Relaxed structures from a DFT study of the aqueous cleavage of the Si-N bond of Si(NH2)3-NHSi(NH2)3 (a cluster model of silicon nitride) by water (helped by H3PO4); 3 further explicit waters

They can include metastable forms and fragments. Learned potentials proposed many of the starting structures.

The reactants' complex (24 H, 7 N, 8 O, 1 P and 2 Si atoms, singlet), relaxed in B3LYP-D4 in a continuum of water:
42
pbc="F F F"
N -0.391 -1.64 -1.54
Si 0.905 -0.646 -1.971
N 0.354 1.052 -2.378
N 1.589 -1.171 -3.433
N 1.878 -0.417 -0.575
Si 1.996 -1.242 0.925
N 0.84 -0.353 2.036
N 3.456 -1.112 1.773
N 1.526 -2.853 0.727
O 0.864 2.512 1.804
O -2.869 1.891 1.435
P -2.063 1.097 0.273
O -1.602 -0.241 0.876
O -0.854 1.964 -0.115
O -3.065 0.928 -0.853
O -1.239 2.39 3.55
O -3.118 -2.449 0.855
O -2.294 0.807 -3.414
H -0.935 -1.397 -0.708
H -0.976 -2.046 -2.266
H -0.455 1.036 -3.032
H 1.078 1.664 -2.771
H 1.948 -2.121 -3.516
H 2.122 -0.532 -4.021
H 2.524 0.374 -0.636
H 1.093 0.646 2.147
H 0.777 -0.766 2.973
H 4.297 -1.577 1.438
H 3.683 -0.287 2.324
H 1.527 -3.501 1.511
H 0.833 -3.097 0.022
H 1.387 3.306 1.62
H 0.252 2.375 1.018
H -2.31 2.058 2.242
H -0.141 -0.335 1.619
H -2.583 -1.611 0.847
H -0.402 2.485 3.033
H -1.111 1.595 4.091
H -0.031 1.506 -1.5
H -3.174 -2.713 -0.075
H -2.714 1.552 -3.869
H -2.603 0.871 -2.466

The products' complex (24 H, 7 N, 8 O, 1 P and 2 Si atoms, singlet), relaxed in B3LYP-D4 in a continuum of water:
42
pbc="F F F"
N -3.411 1.538 1.499
Si -1.88 0.881 1.838
N -1.191 0.701 0.162
N -0.607 1.716 2.632
N -2.107 -0.56 2.689
Si 2.202 -0.739 0.718
N 2.438 -1.665 -0.993
N 1.064 -1.922 1.208
N 2.024 0.178 2.429
O 3.836 -0.873 1.075
O 0.226 -1.309 -2.698
P 0.411 0.072 -3.34
O 1.14 -0.186 -4.791
O 1.43 0.928 -2.601
O -0.913 0.769 -3.622
O -1.861 2.541 -1.891
O -1.823 -1.755 -1.108
O 1.707 0.664 -0.024
H -3.536 2.243 0.775
H -4.099 1.651 2.241
H -1.488 -0.203 -0.275
H -1.498 1.448 -0.505
H -0.217 2.544 2.18
H -0.722 1.904 3.629
H -2.9 -1.172 2.518
H 1.582 -1.624 -1.595
H 2.683 -2.653 -0.875
H 0.551 -1.88 2.083
H 0.683 -2.628 0.587
H 1.094 0.621 2.562
H 2.71 0.935 2.497
H 4.405 -1.338 0.447
H 2.194 -0.436 3.231
H -1.518 1.894 -2.576
H 0.595 -0.727 -5.385
H 3.186 -1.25 -1.557
H -2.813 2.603 -2.055
H -1.348 -1.034 3.17
H -1.077 -1.61 -1.764
H -2.636 -1.703 -1.63
H 1.639 0.725 -1.028
H -0.152 0.708 0.142

An intermediate (24 H, 7 N, 8 O, 1 P and 2 Si atoms, singlet), relaxed in B3LYP-D4 in a continuum of water:
42
pbc="F F F"
N -1.802 -1.419 -0.25
Si -0.045 -1.631 -0.7
N 0.418 -2.961 0.262
N -0.129 -1.726 -2.423
N 0.872 -0.28 -0.275
Si 1.912 0.132 1.076
N 0.737 -0.741 2.379
N 3.182 1.021 -0.195
N 3.2 -0.883 1.575
O -3.126 0.638 -1.733
O -1.939 0.156 1.942
P -1.931 1.673 1.727
O -3.324 2.249 2.378
O -2.047 2.086 0.266
O -0.777 2.339 2.465
O -0.933 0.755 -3.487
O 1.654 1.632 1.73
O 0.023 2.513 -1.494
H -1.886 -0.869 0.66
H -2.332 -0.834 -0.935
H -0.182 -3.784 0.313
H 1.397 -3.242 0.276
H 0.764 -1.883 -2.895
H -0.811 -2.382 -2.811
H 0.789 0.488 -0.947
H -0.235 -0.374 2.333
H 0.664 -1.749 2.197
H 3.961 1.474 0.292
H 2.71 1.758 -0.725
H 4.134 -0.863 1.178
H 3.109 -1.603 2.284
H -2.783 1.204 -0.991
H -2.473 0.761 -2.454
H 1.068 -0.619 3.34
H -3.401 2.047 3.324
H 3.588 0.377 -0.88
H -0.618 -0.141 -3.188
H -0.866 0.76 -4.453
H -2.317 -2.3 -0.134
H 0.734 1.867 2.051
H -0.272 1.983 -2.262
H -0.684 2.372 -0.817

An intermediate (24 H, 7 N, 8 O, 1 P and 2 Si atoms, singlet), relaxed in B3LYP-D4 in a continuum of water:
42
pbc="F F F"
N -1.195 1.132 -3.022
Si -0.82 0.054 -1.756
N -2.299 0.288 -0.671
N -0.798 -1.606 -2.161
N 0.493 0.536 -0.815
Si 0.576 1.872 0.351
N 0.663 3.153 -1.298
N -1.006 2.571 0.64
N 2.128 2.491 0.765
O 2.685 -1.469 0.261
O 0.377 -2.812 0.37
P -0.528 -2.593 1.679
O -1.147 -1.126 1.545
O 0.349 -2.657 2.906
O -1.672 -3.557 1.56
O -3.017 -3.11 -0.861
O 0.433 0.887 1.805
O 2.351 -0.87 2.871
H -0.495 1.313 -3.74
H -2.128 1.141 -3.432
H -2.18 1.215 -0.2
H -3.212 0.248 -1.136
H -0.763 -1.874 -3.143
H -0.242 -2.235 -1.579
H 1.147 -0.214 -0.585
H 0.662 4.15 -1.064
H -0.128 2.981 -1.929
H -1.347 2.522 1.598
H -1.257 3.471 0.238
H 2.587 2.252 1.639
H 2.672 3.143 0.212
H 3.442 -2.04 0.061
H 2.771 -1.232 1.217
H 1.252 -2.328 0.354
H 1.506 2.973 -1.847
H 1.242 0.46 2.148
H -2.355 -2.592 -1.366
H -2.571 -3.291 -0.001
H -2.278 -0.413 0.088
H -0.499 -0.34 1.67
H 1.646 -1.563 3.002
H 2.952 -0.928 3.629

An intermediate (24 H, 7 N, 8 O, 1 P and 2 Si atoms, singlet), relaxed in B3LYP-D4 in a continuum of water:
42
pbc="F F F"
N -1.256 1.138 -2.978
Si -0.827 0.033 -1.754
N -2.262 0.16 -0.612
N -0.76 -1.611 -2.204
N 0.507 0.542 -0.846
Si 0.602 1.918 0.243
N 0.744 3.16 -1.311
N -0.954 2.599 0.606
N 2.147 2.418 0.782
O 2.678 -1.416 0.247
O 0.321 -2.788 0.361
P -0.611 -2.52 1.67
O -1.172 -1.083 1.549
O 0.288 -2.648 2.896
O -1.712 -3.554 1.547
O -2.954 -3.22 -0.911
O 0.418 0.844 1.789
O 2.202 -0.822 2.854
H -0.596 1.328 -3.731
H -2.212 1.168 -3.332
H -2.052 -0.453 0.22
H -2.301 1.123 -0.236
H -0.71 -1.857 -3.191
H -0.209 -2.248 -1.624
H 1.189 -0.189 -0.631
H 0.755 4.155 -1.063
H -0.042 3.013 -1.955
H -1.306 2.52 1.557
H -1.243 3.485 0.2
H 2.544 2.145 1.676
H 2.71 3.12 0.314
H 3.426 -2.005 0.064
H 2.744 -1.189 1.204
H 1.177 -2.289 0.348
H 1.593 2.976 -1.854
H 1.211 0.398 2.191
H -2.31 -2.674 -1.408
H -2.529 -3.352 -0.027
H -3.173 -0.094 -1.006
H -0.266 0.055 1.693
H 1.508 -1.543 2.977
H 2.693 -0.742 3.684

An intermediate (24 H, 7 N, 8 O, 1 P and 2 Si atoms, singlet), relaxed in B3LYP-D4 in a continuum of water:
42
pbc="F F F"
N 1.616 -3.947 -1.65
Si 0.506 -2.661 -1.693
N -0.914 -3.202 -2.446
N 1.422 -1.31 -2.296
N -0.052 -2.108 -0.065
Si -1.515 -0.713 0.121
N -2.883 0.681 0.364
N -2.711 -1.916 -0.079
N -0.77 -0.251 1.651
O -0.977 0.058 -1.243
O 1.511 1.155 1.511
P 2.103 1.48 0.053
O 2.759 0.115 -0.44
O 3.19 2.494 0.242
O 0.953 1.845 -0.865
O 2.492 4.826 1.545
O 0.348 3.37 2.763
O -1.211 3.106 0.395
H 1.324 -4.887 -1.394
H 2.602 -3.795 -1.451
H -1.799 -2.716 -2.321
H -0.871 -3.686 -3.34
H 0.85 -0.545 -2.655
H 2.109 -1.558 -3.01
H 0.769 -1.71 0.405
H -3.484 0.568 1.187
H -2.413 1.603 0.44
H -3.701 -1.727 0.046
H -2.519 -2.913 -0.073
H -1.322 0.346 2.267
H -0.419 -1.024 2.219
H -0.252 0.73 -1.13
H 0.644 0.605 1.508
H 1.736 4.503 2.073
H 2.233 -0.43 -1.127
H -3.502 0.741 -0.45
H 2.779 4.018 1.056
H -0.296 -2.926 0.505
H 0.15 3.24 3.702
H 0.811 2.553 2.47
H -0.446 2.715 -0.087
H -0.85 3.274 1.289
